Relaxed structures from a DFT study of these cases:
- bulk tetragonal (P4mm) PbTiO3; at -1% biaxial strain in its (001) plane
- bulk cubic perovskite SrRuO3; stress-free
- a shorted capacitor of tetragonal (P4mm) PbTiO3 (001) between RuO2-ended SrRuO3(001) electrodes; 17 cation planes thick, ending in PbO, at -1% biaxial strain, cubic perovskite SrRuO3 strained to fit the film, abrupt single-domain model

They can include metastable forms, forms that only their symmetry keeps from distorting, and reference structures, such as a clean host or a free molecule. Many lattices were held, and may come from another functional. Learned potentials proposed many of the starting structures, and made any amorphous part.

A periodic stack of film and electrode (36 O, 9 Pb, 4 Ru, 3 Sr and 8 Ti atoms), relaxed in r2SCAN+rVV10 with its third lattice vector free:
60
Lattice="3.8397 0 0 0 3.8397 0 0 0 49.706" pbc="T T T"
Pb 0 0 0.14
O 1.92 0 1.828
O 0 1.92 1.828
Ti 1.92 1.92 2.125
O 1.92 1.92 3.924
Pb 0 0 4.306
O 1.92 0 5.989
O 0 1.92 5.989
Ti 1.92 1.92 6.296
O 1.92 1.92 8.096
Pb 0 0 8.481
O 1.92 0 10.164
O 0 1.92 10.164
Ti 1.92 1.92 10.472
O 1.92 1.92 12.272
Pb 0 0 12.653
O 1.92 0 14.334
O 0 1.92 14.334
Ti 1.92 1.92 14.64
O 1.92 1.92 16.441
Pb 0 0 16.826
O 1.92 0 18.509
O 0 1.92 18.509
Ti 1.92 1.92 18.816
O 1.92 1.92 20.616
Pb 0 0 20.998
O 1.92 0 22.679
O 0 1.92 22.679
Ti 1.92 1.92 22.986
O 1.92 1.92 24.786
Pb 0 0 25.168
O 1.92 0 26.848
O 0 1.92 26.848
Ti 1.92 1.92 27.156
O 1.92 1.92 28.957
Pb 0 0 29.336
O 1.92 0 31.012
O 0 1.92 31.012
Ti 1.92 1.92 31.312
O 1.92 1.92 33.125
Pb 0 0 33.491
O 1.92 0 35.145
O 0 1.92 35.145
Ru 1.92 1.92 35.291
O 1.92 1.92 37.277
Sr 0 0 37.396
O 1.92 0 39.302
O 0 1.92 39.302
Ru 1.92 1.92 39.346
O 1.92 1.92 41.342
Sr 0 0 41.401
O 1.92 0 43.368
O 0 1.92 43.368
Ru 1.92 1.92 43.423
O 1.92 1.92 45.396
Sr 0 0 45.513
O 1.92 0 47.41
O 0 1.92 47.41
Ru 1.92 1.92 47.541
O 1.92 1.92 49.472
